Relaxed structures from a DFT study of these cases:
- a 2-atom W cluster on TiN(111), with a full layer of O in the places of the next N, and H on one O in three
- a single W adatom on TiN(111), with a full layer of O in the places of the next N, and H on one O in three
- a 3-atom W cluster on TiN(111), with a full layer of O in the places of the next N, and H on one O in three
- a 4-atom W cluster on TiN(111), with a full layer of O in the places of the next N, and H on one O in three
- a 5-atom W cluster on TiN(111), with a full layer of O in the places of the next N, and H on one O in three
- a 6-atom W cluster on TiN(111), with a full layer of O in the places of the next N, and H on one O in three

They can include metastable forms and reference structures, such as a clean host or a free molecule. Learned potentials proposed many of the starting structures, and made any amorphous part.

A slab (H4N36O24Ti48W2, net moment 1.1 μB), relaxed in r2SCAN+rVV10 with the first 48 atoms held:
114
Lattice="10.3475 0 0 -5.1737 8.9612 0 0 0 28.8" pbc="T T F"
O 4.307 1.491 2
O 9.481 1.491 2
O 1.72 2.984 2
O 6.894 2.984 2
O -0.866 4.478 2
O 4.307 4.478 2
O 1.72 5.971 2
O 6.894 5.971 2
O -0.866 7.465 2
O 4.307 7.465 2
O -3.454 8.958 2
O 1.72 8.958 2
Ti 0.858 1.491 2.95
Ti 6.032 1.491 2.95
Ti 3.445 2.984 2.95
Ti 8.618 2.984 2.95
Ti 0.858 4.478 2.95
Ti 6.032 4.478 2.95
Ti -1.729 5.971 2.95
Ti 3.445 5.971 2.95
Ti 0.858 7.465 2.95
Ti 6.031 7.465 2.95
Ti -1.729 8.958 2.95
Ti 3.445 8.958 2.95
N 2.583 1.491 4.17
N 7.756 1.491 4.17
N -0.004 2.984 4.17
N 5.17 2.984 4.17
N 2.583 4.478 4.17
N 7.756 4.478 4.17
N -0.004 5.971 4.17
N 5.17 5.971 4.17
N -2.591 7.465 4.17
N 2.583 7.465 4.17
N -0.004 8.958 4.17
N 5.17 8.958 4.17
Ti 4.307 1.491 5.389
Ti 9.481 1.491 5.389
Ti 1.72 2.984 5.389
Ti 6.894 2.984 5.389
Ti -0.866 4.478 5.389
Ti 4.307 4.478 5.389
Ti 1.72 5.971 5.389
Ti 6.894 5.971 5.389
Ti -0.866 7.465 5.389
Ti 4.307 7.465 5.389
Ti -3.454 8.958 5.389
Ti 1.72 8.958 5.389
N 0.859 1.494 6.614
N 6.03 1.493 6.616
N 3.45 2.986 6.615
N 8.621 2.985 6.614
N 0.858 4.476 6.613
N 6.029 4.477 6.614
N -1.731 5.978 6.616
N 3.446 5.98 6.62
N -4.312 7.468 6.618
N 0.861 7.464 6.618
N -1.728 8.952 6.619
N 3.443 8.954 6.614
Ti 5.181 0.001 7.849
Ti 10.341 0.002 7.847
Ti 2.585 1.486 7.834
Ti 7.758 1.486 7.834
Ti -2.589 4.483 7.834
Ti 2.586 4.482 7.834
Ti -0.006 5.967 7.844
Ti 5.179 5.968 7.848
Ti -0.005 2.987 7.852
Ti 5.171 2.987 7.861
Ti -2.593 7.461 7.869
Ti 2.58 7.477 7.87
N -0.853 1.49 9.051
N 4.306 1.499 9.069
N 1.714 2.985 9.064
N 6.884 2.985 9.054
N -0.851 4.479 9.052
N 4.307 4.471 9.069
N -3.449 5.982 9.08
N 1.726 5.987 9.071
N -0.884 7.458 9.081
N 4.29 7.473 9.082
N -3.445 8.943 9.073
N 1.726 8.947 9.081
Ti 8.582 2.986 10.14
Ti 0.901 1.418 10.238
Ti 6.046 1.419 10.236
Ti 0.9 4.554 10.242
Ti 6.045 4.552 10.24
Ti 3.481 0.07 10.264
Ti 8.643 0.075 10.26
Ti 3.369 2.986 10.262
Ti -1.701 5.897 10.257
Ti 3.482 5.903 10.26
Ti 0.769 7.458 10.265
Ti 5.942 7.475 10.265
O 10.338 0.012 11.28
O 2.574 1.492 11.275
O 5.154 2.983 11.346
O 2.573 4.475 11.274
O -0.009 5.955 11.282
O 5.166 5.97 11.278
O -0.008 8.958 11.278
O 7.735 1.573 11.398
O 0.03 2.984 11.415
O 7.734 4.396 11.396
O -2.596 7.456 11.394
O 2.578 7.472 11.394
H 0.322 2.982 12.338
H 5.335 2.98 12.319
H -2.597 7.451 12.357
H 2.576 7.467 12.357
W 7.965 2.987 12.952
W 6.507 2.998 14.55

A slab (H4N36O24Ti48W2, net moment 0.7 μB), relaxed in r2SCAN+rVV10 with the first 48 atoms held:
114
Lattice="10.3475 0 0 -5.1737 8.9612 0 0 0 28.8" pbc="T T F"
O 4.307 1.491 2
O 9.481 1.491 2
O 1.72 2.984 2
O 6.894 2.984 2
O -0.866 4.478 2
O 4.307 4.478 2
O 1.72 5.971 2
O 6.894 5.971 2
O -0.866 7.465 2
O 4.307 7.465 2
O -3.454 8.958 2
O 1.72 8.958 2
Ti 0.858 1.491 2.95
Ti 6.032 1.491 2.95
Ti 3.445 2.984 2.95
Ti 8.618 2.984 2.95
Ti 0.858 4.478 2.95
Ti 6.032 4.478 2.95
Ti -1.729 5.971 2.95
Ti 3.445 5.971 2.95
Ti 0.858 7.465 2.95
Ti 6.031 7.465 2.95
Ti -1.729 8.958 2.95
Ti 3.445 8.958 2.95
N 2.583 1.491 4.17
N 7.756 1.491 4.17
N -0.004 2.984 4.17
N 5.17 2.984 4.17
N 2.583 4.478 4.17
N 7.756 4.478 4.17
N -0.004 5.971 4.17
N 5.17 5.971 4.17
N -2.591 7.465 4.17
N 2.583 7.465 4.17
N -0.004 8.958 4.17
N 5.17 8.958 4.17
Ti 4.307 1.491 5.389
Ti 9.481 1.491 5.389
Ti 1.72 2.984 5.389
Ti 6.894 2.984 5.389
Ti -0.866 4.478 5.389
Ti 4.307 4.478 5.389
Ti 1.72 5.971 5.389
Ti 6.894 5.971 5.389
Ti -0.866 7.465 5.389
Ti 4.307 7.465 5.389
Ti -3.454 8.958 5.389
Ti 1.72 8.958 5.389
N 0.856 1.492 6.616
N 6.028 1.493 6.616
N 3.447 2.986 6.617
N 8.621 2.983 6.615
N 0.857 4.476 6.618
N 6.032 4.474 6.615
N -1.729 5.974 6.616
N 3.445 5.972 6.616
N 0.859 7.465 6.615
N 6.035 7.462 6.615
N -1.733 8.956 6.614
N 3.442 8.954 6.613
Ti 2.582 1.493 7.842
Ti 7.756 1.489 7.836
Ti 2.581 4.48 7.842
Ti 7.759 4.479 7.842
Ti -0.001 5.97 7.842
Ti 5.168 5.963 7.846
Ti -0.01 8.955 7.844
Ti 5.168 8.957 7.837
Ti -0.004 2.985 7.857
Ti 5.166 2.988 7.862
Ti -2.588 7.465 7.859
Ti 2.577 7.457 7.862
N -0.861 1.501 9.071
N 4.314 1.497 9.066
N 1.713 2.977 9.065
N 6.883 2.984 9.072
N -0.871 4.467 9.064
N 4.317 4.466 9.072
N -3.449 5.981 9.068
N 1.724 5.98 9.069
N -0.883 7.468 9.071
N 4.298 7.471 9.062
N -3.448 8.948 9.072
N 1.73 8.952 9.063
Ti 6.07 1.416 10.248
Ti 3.394 2.958 10.226
Ti 0.876 4.517 10.189
Ti -1.718 5.913 10.231
Ti 3.504 5.935 10.214
Ti 0.792 7.492 10.221
Ti 5.949 7.46 10.25
Ti 3.48 0.074 10.261
Ti 8.661 0.071 10.258
Ti 0.897 1.417 10.256
Ti 8.535 2.982 10.256
Ti 6.077 4.547 10.261
O 2.578 1.498 11.292
O 7.753 1.49 11.274
O -2.584 4.478 11.291
O 5.166 5.966 11.29
O -0.008 8.954 11.287
O 5.171 8.956 11.274
O -0.013 2.969 11.372
O 5.179 2.979 11.395
O 2.582 4.476 11.382
O -0.004 5.975 11.377
O -2.599 7.471 11.395
O 2.593 7.481 11.367
H 0.034 3.03 12.34
H 2.571 7.426 12.336
H 5.247 2.927 12.354
H -2.672 7.505 12.354
W 2.287 4.66 13.352
W 0.402 5.737 13.362

A slab (H4N36O24Ti48W2, net moment 1.6 μB), relaxed in r2SCAN+rVV10 with the first 48 atoms held:
114
Lattice="10.3475 0 0 -5.1737 8.9612 0 0 0 28.8" pbc="T T F"
O 4.307 1.491 2
O 9.481 1.491 2
O 1.72 2.984 2
O 6.894 2.984 2
O -0.866 4.478 2
O 4.307 4.478 2
O 1.72 5.971 2
O 6.894 5.971 2
O -0.866 7.465 2
O 4.307 7.465 2
O -3.454 8.958 2
O 1.72 8.958 2
Ti 0.858 1.491 2.95
Ti 6.032 1.491 2.95
Ti 3.445 2.984 2.95
Ti 8.618 2.984 2.95
Ti 0.858 4.478 2.95
Ti 6.032 4.478 2.95
Ti -1.729 5.971 2.95
Ti 3.445 5.971 2.95
Ti 0.858 7.465 2.95
Ti 6.031 7.465 2.95
Ti -1.729 8.958 2.95
Ti 3.445 8.958 2.95
N 2.583 1.491 4.17
N 7.756 1.491 4.17
N -0.004 2.984 4.17
N 5.17 2.984 4.17
N 2.583 4.478 4.17
N 7.756 4.478 4.17
N -0.004 5.971 4.17
N 5.17 5.971 4.17
N -2.591 7.465 4.17
N 2.583 7.465 4.17
N -0.004 8.958 4.17
N 5.17 8.958 4.17
Ti 4.307 1.491 5.389
Ti 9.481 1.491 5.389
Ti 1.72 2.984 5.389
Ti 6.894 2.984 5.389
Ti -0.866 4.478 5.389
Ti 4.307 4.478 5.389
Ti 1.72 5.971 5.389
Ti 6.894 5.971 5.389
Ti -0.866 7.465 5.389
Ti 4.307 7.465 5.389
Ti -3.454 8.958 5.389
Ti 1.72 8.958 5.389
N 0.851 1.493 6.617
N 6.031 1.494 6.615
N 3.448 2.985 6.615
N 8.621 2.985 6.616
N 0.854 4.476 6.616
N 6.032 4.477 6.62
N -1.733 5.974 6.615
N 3.444 5.974 6.616
N 0.864 7.46 6.617
N 6.037 7.463 6.615
N -1.73 8.956 6.613
N 3.445 8.954 6.615
Ti 2.578 1.494 7.832
Ti 7.76 1.482 7.83
Ti 2.573 4.476 7.83
Ti 7.758 4.482 7.837
Ti -0.018 5.965 7.842
Ti 5.172 5.975 7.837
Ti 5.171 8.944 7.841
Ti 0.001 8.955 7.832
Ti -0.009 2.987 7.866
Ti 5.168 2.982 7.856
Ti -2.593 7.461 7.864
Ti 2.588 7.462 7.866
N 6.888 2.967 9.049
N 4.296 4.464 9.049
N -0.869 1.508 9.076
N 4.312 1.5 9.062
N 1.708 2.985 9.073
N -0.859 4.467 9.074
N -3.446 5.983 9.082
N 1.736 5.978 9.077
N -0.87 7.464 9.059
N 4.294 7.467 9.073
N 1.727 8.948 9.072
N -3.452 8.956 9.058
Ti 3.485 0.066 10.214
Ti 6.042 4.495 10.183
Ti -1.651 5.922 10.227
Ti 5.952 7.51 10.224
Ti 8.65 0.08 10.261
Ti 0.899 1.422 10.252
Ti 6.065 1.415 10.259
Ti 3.363 2.975 10.26
Ti 8.532 3.002 10.26
Ti 0.914 4.547 10.262
Ti 3.503 5.906 10.26
Ti 0.778 7.466 10.252
O 10.338 0.004 11.284
O 2.58 1.479 11.269
O 7.747 1.493 11.277
O 5.155 2.957 11.347
O 2.59 4.472 11.277
O 0.004 5.97 11.285
O -0.013 8.95 11.269
O -0.003 2.981 11.383
O -2.571 4.46 11.424
O 5.146 5.983 11.419
O 2.579 7.464 11.383
O -2.58 7.487 11.458
H -0.013 2.97 12.346
H 5.28 3.174 12.305
H 2.574 7.453 12.346
H -2.386 7.834 12.34
W 6.609 5.488 12.71
W 5.947 4.392 14.484

A slab (H4N36O24Ti48W2, net moment 0.4 μB), relaxed in r2SCAN+rVV10 with the first 48 atoms held:
114
Lattice="10.3475 0 0 -5.1737 8.9612 0 0 0 28.8" pbc="T T F"
O 4.307 1.491 2
O 9.481 1.491 2
O 1.72 2.984 2
O 6.894 2.984 2
O -0.866 4.478 2
O 4.307 4.478 2
O 1.72 5.971 2
O 6.894 5.971 2
O -0.866 7.465 2
O 4.307 7.465 2
O -3.454 8.958 2
O 1.72 8.958 2
Ti 0.858 1.491 2.95
Ti 6.032 1.491 2.95
Ti 3.445 2.984 2.95
Ti 8.618 2.984 2.95
Ti 0.858 4.478 2.95
Ti 6.032 4.478 2.95
Ti -1.729 5.971 2.95
Ti 3.445 5.971 2.95
Ti 0.858 7.465 2.95
Ti 6.031 7.465 2.95
Ti -1.729 8.958 2.95
Ti 3.445 8.958 2.95
N 2.583 1.491 4.17
N 7.756 1.491 4.17
N -0.004 2.984 4.17
N 5.17 2.984 4.17
N 2.583 4.478 4.17
N 7.756 4.478 4.17
N -0.004 5.971 4.17
N 5.17 5.971 4.17
N -2.591 7.465 4.17
N 2.583 7.465 4.17
N -0.004 8.958 4.17
N 5.17 8.958 4.17
Ti 4.307 1.491 5.389
Ti 9.481 1.491 5.389
Ti 1.72 2.984 5.389
Ti 6.894 2.984 5.389
Ti -0.866 4.478 5.389
Ti 4.307 4.478 5.389
Ti 1.72 5.971 5.389
Ti 6.894 5.971 5.389
Ti -0.866 7.465 5.389
Ti 4.307 7.465 5.389
Ti -3.454 8.958 5.389
Ti 1.72 8.958 5.389
N 8.613 0.003 6.614
N 0.856 1.493 6.609
N 6.036 1.494 6.618
N 3.449 2.985 6.612
N 8.617 2.985 6.618
N 0.854 4.476 6.611
N 6.037 4.472 6.617
N -1.729 5.965 6.617
N 3.446 5.975 6.609
N 0.86 7.465 6.618
N 6.037 7.464 6.613
N -1.728 8.952 6.611
Ti 2.587 1.486 7.821
Ti 5.162 2.981 7.836
Ti 2.58 4.483 7.809
Ti 5.176 5.968 7.831
Ti -2.58 7.457 7.836
Ti 2.596 7.461 7.831
Ti -0.001 8.96 7.839
Ti 5.167 8.952 7.84
Ti 7.752 1.496 7.87
Ti -0.006 2.986 7.852
Ti 7.749 4.472 7.867
Ti 0.003 5.969 7.86
N 1.717 2.987 9.035
N 4.322 4.474 9.043
N 4.298 7.49 9.046
N -3.454 8.941 9.047
N 6.887 0.006 9.087
N 4.326 1.488 9.052
N 9.464 1.505 9.053
N 6.896 2.983 9.107
N -0.858 4.46 9.079
N 1.723 5.977 9.063
N 6.898 5.968 9.085
N -0.881 7.454 9.064
Ti 3.487 0.009 10.207
Ti 0.803 1.446 10.2
Ti 3.434 2.972 10.164
Ti 3.494 5.985 10.173
Ti 5.951 7.439 10.25
Ti 8.645 0.081 10.269
Ti 6.024 1.516 10.344
Ti -1.695 2.982 10.33
Ti 0.854 4.496 10.277
Ti 6.072 4.489 10.309
Ti -1.683 5.893 10.271
Ti 0.779 7.493 10.254
O 5.148 0.003 11.268
O 2.532 1.387 11.294
O 7.752 1.493 11.286
O 7.761 4.477 11.29
O 2.635 4.61 11.326
O 0.013 5.978 11.262
O 5.146 5.958 11.281
O 5.176 8.949 11.263
O 0.216 2.942 11.423
O -2.591 7.453 11.383
O 2.585 7.48 11.377
O 5.04 3.029 11.461
H 2.598 7.426 12.34
H -2.566 7.485 12.346
W 3.56 3.768 12.839
W 1.924 2.278 12.944
H 3.023 4.632 14.255
H 2.453 1.485 14.376

A slab (H4N36O24Ti48W2, net moment 0.5 μB), relaxed in RPBE with the first 48 atoms held:
114
Lattice="10.3475 0 0 -5.1737 8.9612 0 0 0 28.8" pbc="T T F"
O 4.307 1.491 2
O 9.481 1.491 2
O 1.72 2.984 2
O 6.894 2.984 2
O -0.866 4.478 2
O 4.307 4.478 2
O 1.72 5.971 2
O 6.894 5.971 2
O -0.866 7.465 2
O 4.307 7.465 2
O -3.454 8.958 2
O 1.72 8.958 2
Ti 0.858 1.491 2.95
Ti 6.032 1.491 2.95
Ti 3.445 2.984 2.95
Ti 8.619 2.984 2.95
Ti 0.858 4.478 2.95
Ti 6.032 4.478 2.95
Ti -1.729 5.971 2.95
Ti 3.445 5.971 2.95
Ti 0.858 7.465 2.95
Ti 6.031 7.465 2.95
Ti -1.729 8.958 2.95
Ti 3.445 8.958 2.95
N 2.583 1.491 4.17
N 7.756 1.491 4.17
N -0.004 2.984 4.17
N 5.17 2.984 4.17
N 2.583 4.478 4.17
N 7.756 4.478 4.17
N -0.004 5.971 4.17
N 5.17 5.971 4.17
N -2.591 7.465 4.17
N 2.583 7.465 4.17
N -0.004 8.958 4.17
N 5.17 8.958 4.17
Ti 4.307 1.491 5.389
Ti 9.481 1.491 5.389
Ti 1.72 2.984 5.389
Ti 6.894 2.984 5.389
Ti -0.866 4.478 5.389
Ti 4.307 4.478 5.389
Ti 1.72 5.971 5.389
Ti 6.894 5.971 5.389
Ti -0.866 7.465 5.389
Ti 4.307 7.465 5.389
Ti -3.454 8.958 5.389
Ti 1.72 8.958 5.389
N 0.856 1.494 6.648
N 6.027 1.493 6.649
N 3.447 2.986 6.649
N 8.622 2.984 6.647
N 0.858 4.477 6.65
N 6.032 4.474 6.647
N -1.728 5.974 6.649
N 3.445 5.973 6.648
N 0.859 7.466 6.648
N 6.036 7.461 6.649
N -1.732 8.957 6.647
N 3.442 8.954 6.646
Ti 2.582 1.494 7.895
Ti 7.757 1.49 7.889
Ti -0.003 2.986 7.909
Ti 5.165 2.99 7.913
Ti 2.582 4.48 7.897
Ti 7.76 4.479 7.896
Ti -0.001 5.971 7.897
Ti 5.168 5.962 7.9
Ti -2.586 7.465 7.911
Ti 2.577 7.457 7.914
Ti -0.011 8.954 7.899
Ti 5.169 8.958 7.889
N -0.861 1.501 9.142
N 4.31 1.502 9.142
N 1.714 2.98 9.14
N 6.883 2.984 9.144
N -0.868 4.469 9.139
N 4.317 4.466 9.148
N -3.445 5.98 9.143
N 1.725 5.98 9.143
N -0.882 7.468 9.147
N 4.297 7.468 9.136
N -3.448 8.948 9.144
N 1.728 8.95 9.137
Ti 8.663 0.074 10.348
Ti 0.896 1.417 10.345
Ti 6.069 1.418 10.339
Ti 3.39 2.965 10.326
Ti 8.536 2.981 10.346
Ti 0.881 4.521 10.288
Ti -1.714 5.913 10.328
Ti 3.501 5.932 10.311
Ti 0.792 7.49 10.315
Ti 5.951 7.459 10.34
Ti 3.479 0.072 10.352
Ti 6.078 4.546 10.352
O 2.578 1.494 11.413
O 7.753 1.491 11.396
O 7.761 4.476 11.412
O 5.168 5.967 11.411
O -0.007 8.956 11.409
O 5.172 8.956 11.396
O -0.014 2.966 11.499
O 5.181 2.978 11.529
O 2.565 4.482 11.545
O 0.009 5.962 11.539
O -2.601 7.472 11.528
O 2.596 7.486 11.493
H 5.261 2.922 12.492
H 0.037 3.039 12.472
H 2.567 7.422 12.468
H -2.684 7.512 12.493
W 2.27 4.689 13.544
W 0.393 5.771 13.553

A slab (H4N36O24Ti48W2, net moment 0.9 μB), relaxed in PBEsol with the first 48 atoms held:
114
Lattice="10.3475 0 0 -5.1737 8.9612 0 0 0 28.8" pbc="T T F"
O 4.307 1.491 2
O 9.481 1.491 2
O 1.72 2.984 2
O 6.894 2.984 2
O -0.866 4.478 2
O 4.307 4.478 2
O 1.72 5.971 2
O 6.894 5.971 2
O -0.866 7.465 2
O 4.307 7.465 2
O -3.454 8.958 2
O 1.72 8.958 2
Ti 0.858 1.491 2.95
Ti 6.032 1.491 2.95
Ti 3.445 2.984 2.95
Ti 8.619 2.984 2.95
Ti 0.858 4.478 2.95
Ti 6.032 4.478 2.95
Ti -1.729 5.971 2.95
Ti 3.445 5.971 2.95
Ti 0.858 7.465 2.95
Ti 6.031 7.465 2.95
Ti -1.729 8.958 2.95
Ti 3.445 8.958 2.95
N 2.583 1.491 4.17
N 7.756 1.491 4.17
N -0.004 2.984 4.17
N 5.17 2.984 4.17
N 2.583 4.478 4.17
N 7.756 4.478 4.17
N -0.004 5.971 4.17
N 5.17 5.971 4.17
N -2.591 7.465 4.17
N 2.583 7.465 4.17
N -0.004 8.958 4.17
N 5.17 8.958 4.17
Ti 4.307 1.491 5.389
Ti 9.481 1.491 5.389
Ti 1.72 2.984 5.389
Ti 6.894 2.984 5.389
Ti -0.866 4.478 5.389
Ti 4.307 4.478 5.389
Ti 1.72 5.971 5.389
Ti 6.894 5.971 5.389
Ti -0.866 7.465 5.389
Ti 4.307 7.465 5.389
Ti -3.454 8.958 5.389
Ti 1.72 8.958 5.389
N 0.856 1.493 6.603
N 6.027 1.493 6.604
N 3.449 2.985 6.603
N 8.622 2.983 6.603
N 0.857 4.476 6.603
N 6.031 4.474 6.602
N -1.73 5.975 6.603
N 3.445 5.974 6.603
N 0.86 7.466 6.603
N 6.036 7.462 6.604
N -1.731 8.955 6.601
N 3.443 8.955 6.601
Ti 2.583 1.492 7.816
Ti 7.757 1.49 7.815
Ti -0.004 2.984 7.835
Ti 5.166 2.99 7.841
Ti 2.583 4.478 7.814
Ti 7.758 4.479 7.816
Ti -0.004 5.971 7.814
Ti 5.168 5.963 7.822
Ti -2.585 7.464 7.841
Ti 2.58 7.46 7.844
Ti -0.01 8.953 7.823
Ti 5.168 8.958 7.815
N -0.861 1.5 9.043
N 4.312 1.501 9.035
N 1.714 2.973 9.025
N 6.884 2.985 9.041
N -0.874 4.466 9.025
N 4.317 4.468 9.039
N -3.447 5.98 9.035
N 1.726 5.982 9.028
N -0.88 7.469 9.039
N 4.297 7.472 9.033
N -3.448 8.95 9.04
N 1.732 8.953 9.033
Ti 0.877 4.51 10.13
Ti 3.48 0.073 10.218
Ti 8.662 0.072 10.231
Ti 0.897 1.422 10.22
Ti 6.069 1.417 10.208
Ti 3.39 2.964 10.187
Ti 8.539 2.984 10.221
Ti 6.08 4.546 10.218
Ti -1.719 5.913 10.186
Ti 3.504 5.94 10.178
Ti 0.801 7.501 10.177
Ti 5.949 7.46 10.208
O 2.582 1.493 11.243
O 7.752 1.496 11.23
O 7.759 4.479 11.242
O 5.168 5.965 11.242
O -5.171 8.957 11.23
O -0.009 8.954 11.241
O -0.002 2.987 11.324
O 5.173 2.983 11.345
O 2.543 4.475 11.344
O 0.012 5.937 11.343
O -2.594 7.467 11.345
O 2.593 7.483 11.311
H 5.21 2.948 12.317
H 0.124 3.191 12.285
H 2.47 7.261 12.277
H -2.641 7.481 12.317
W 2.267 4.795 13.273
W 0.426 5.862 13.273

A slab (H4N36O24Ti48W2, net moment 1.6 μB), relaxed in RPBE with the first 48 atoms held:
114
Lattice="10.3475 0 0 -5.1737 8.9612 0 0 0 28.8" pbc="T T F"
O 4.307 1.491 2
O 9.481 1.491 2
O 1.72 2.984 2
O 6.894 2.984 2
O -0.866 4.478 2
O 4.307 4.478 2
O 1.72 5.971 2
O 6.894 5.971 2
O -0.866 7.465 2
O 4.307 7.465 2
O -3.454 8.958 2
O 1.72 8.958 2
Ti 0.858 1.491 2.95
Ti 6.032 1.491 2.95
Ti 3.445 2.984 2.95
Ti 8.619 2.984 2.95
Ti 0.858 4.478 2.95
Ti 6.032 4.478 2.95
Ti -1.729 5.971 2.95
Ti 3.445 5.971 2.95
Ti 0.858 7.465 2.95
Ti 6.031 7.465 2.95
Ti -1.729 8.958 2.95
Ti 3.445 8.958 2.95
N 2.583 1.491 4.17
N 7.756 1.491 4.17
N -0.004 2.984 4.17
N 5.17 2.984 4.17
N 2.583 4.478 4.17
N 7.756 4.478 4.17
N -0.004 5.971 4.17
N 5.17 5.971 4.17
N -2.591 7.465 4.17
N 2.583 7.465 4.17
N -0.004 8.958 4.17
N 5.17 8.958 4.17
Ti 4.307 1.491 5.389
Ti 9.481 1.491 5.389
Ti 1.72 2.984 5.389
Ti 6.894 2.984 5.389
Ti -0.866 4.478 5.389
Ti 4.307 4.478 5.389
Ti 1.72 5.971 5.389
Ti 6.894 5.971 5.389
Ti -0.866 7.465 5.389
Ti 4.307 7.465 5.389
Ti -3.454 8.958 5.389
Ti 1.72 8.958 5.389
N 0.851 1.493 6.649
N 6.03 1.493 6.647
N 3.448 2.984 6.647
N 8.62 2.986 6.649
N 0.856 4.476 6.648
N -1.733 5.974 6.647
N 3.446 5.973 6.649
N 0.864 7.46 6.649
N 6.035 7.463 6.648
N -1.731 8.955 6.645
N 3.445 8.955 6.648
N 6.031 4.476 6.652
Ti 2.577 1.492 7.887
Ti 7.76 1.482 7.886
Ti -0.009 2.987 7.914
Ti 5.166 2.978 7.907
Ti 2.575 4.476 7.886
Ti 7.757 4.484 7.896
Ti -0.014 5.966 7.895
Ti 5.174 5.974 7.896
Ti -2.596 7.457 7.913
Ti 2.588 7.462 7.915
Ti 5.17 8.947 7.897
Ti 0 8.954 7.888
N 4.311 1.497 9.137
N 1.709 2.983 9.146
N 6.885 2.97 9.126
N -0.86 4.47 9.147
N 4.3 4.462 9.126
N -0.871 7.462 9.131
N 4.297 7.465 9.148
N 1.726 8.948 9.146
N -3.454 8.953 9.132
N -0.87 1.509 9.151
N -3.447 5.984 9.156
N 1.738 5.977 9.15
Ti 3.484 0.066 10.299
Ti 0.897 1.421 10.347
Ti 6.044 4.5 10.284
Ti -1.652 5.924 10.316
Ti 0.779 7.464 10.346
Ti 5.952 7.506 10.318
Ti 8.649 0.076 10.351
Ti 6.064 1.415 10.353
Ti 3.364 2.974 10.352
Ti 8.535 2.994 10.352
Ti 0.912 4.544 10.351
Ti 3.497 5.903 10.355
O 10.337 0.004 11.406
O 2.581 1.475 11.392
O 7.747 1.491 11.4
O 2.586 4.47 11.4
O 0.005 5.97 11.405
O -0.018 8.948 11.393
O -0.002 2.98 11.517
O 5.156 2.962 11.491
O 2.576 7.464 11.518
O -2.569 4.461 11.552
O 5.141 5.978 11.558
O -2.586 7.464 11.658
H -0.007 2.974 12.486
H 5.278 3.17 12.452
H 2.57 7.455 12.487
H -2.306 7.914 12.474
W 6.643 5.529 12.867
W 6.11 4.575 14.764

A slab (H4N36O24Ti48W2, net moment 1.6 μB), relaxed in PBEsol with the first 48 atoms held:
114
Lattice="10.3475 0 0 -5.1737 8.9612 0 0 0 28.8" pbc="T T F"
O 4.307 1.491 2
O 9.481 1.491 2
O 1.72 2.984 2
O 6.894 2.984 2
O -0.866 4.478 2
O 4.307 4.478 2
O 1.72 5.971 2
O 6.894 5.971 2
O -0.866 7.465 2
O 4.307 7.465 2
O -3.454 8.958 2
O 1.72 8.958 2
Ti 0.858 1.491 2.95
Ti 6.032 1.491 2.95
Ti 3.445 2.984 2.95
Ti 8.619 2.984 2.95
Ti 0.858 4.478 2.95
Ti 6.032 4.478 2.95
Ti -1.729 5.971 2.95
Ti 3.445 5.971 2.95
Ti 0.858 7.465 2.95
Ti 6.031 7.465 2.95
Ti -1.729 8.958 2.95
Ti 3.445 8.958 2.95
N 2.583 1.491 4.17
N 7.756 1.491 4.17
N -0.004 2.984 4.17
N 5.17 2.984 4.17
N 2.583 4.478 4.17
N 7.756 4.478 4.17
N -0.004 5.971 4.17
N 5.17 5.971 4.17
N -2.591 7.465 4.17
N 2.583 7.465 4.17
N -0.004 8.958 4.17
N 5.17 8.958 4.17
Ti 4.307 1.491 5.389
Ti 9.481 1.491 5.389
Ti 1.72 2.984 5.389
Ti 6.894 2.984 5.389
Ti -0.866 4.478 5.389
Ti 4.307 4.478 5.389
Ti 1.72 5.971 5.389
Ti 6.894 5.971 5.389
Ti -0.866 7.465 5.389
Ti 4.307 7.465 5.389
Ti -3.454 8.958 5.389
Ti 1.72 8.958 5.389
N 0.852 1.494 6.603
N 6.029 1.494 6.602
N 3.449 2.984 6.603
N 8.621 2.986 6.603
N 0.854 4.476 6.602
N 6.03 4.475 6.607
N -1.734 5.975 6.603
N 3.445 5.974 6.603
N 0.864 7.461 6.603
N 6.037 7.462 6.603
N -1.731 8.955 6.6
N 3.445 8.954 6.602
Ti 2.577 1.491 7.813
Ti 7.758 1.483 7.805
Ti -0.006 2.985 7.84
Ti 5.166 2.978 7.835
Ti 2.575 4.475 7.805
Ti 7.757 4.483 7.818
Ti -0.012 5.968 7.818
Ti 5.174 5.974 7.818
Ti -2.595 7.459 7.844
Ti 2.584 7.464 7.84
Ti 5.17 8.95 7.818
Ti -0.001 8.954 7.813
N -0.867 1.507 9.04
N 4.312 1.498 9.034
N 1.712 2.983 9.039
N 6.887 2.965 9.018
N -0.86 4.469 9.034
N 4.294 4.462 9.018
N 1.735 5.979 9.04
N -0.872 7.463 9.026
N 4.296 7.467 9.034
N -3.452 8.952 9.026
N 1.724 8.95 9.039
N -3.447 5.982 9.05
Ti 6.037 4.487 10.142
Ti 3.489 0.072 10.165
Ti 8.65 0.075 10.21
Ti 0.901 1.418 10.209
Ti 6.067 1.417 10.224
Ti 3.363 2.977 10.224
Ti 8.539 2.987 10.211
Ti 0.91 4.544 10.21
Ti -1.646 5.92 10.183
Ti 3.487 5.904 10.211
Ti 0.774 7.466 10.209
Ti 5.946 7.511 10.183
O 10.336 0.003 11.24
O 2.582 1.475 11.23
O 7.753 1.49 11.232
O 2.584 4.474 11.232
O 0.004 5.968 11.239
O -0.018 8.949 11.23
O 0.001 2.977 11.332
O 5.164 2.975 11.33
O 2.574 7.466 11.332
O -2.548 4.432 11.354
O 5.109 5.986 11.354
O -2.587 7.474 11.534
H -0.011 2.974 12.305
H 5.315 3.235 12.282
H 2.577 7.454 12.305
H -2.297 7.982 12.319
W 6.705 5.642 12.515
W 6.263 4.878 14.488
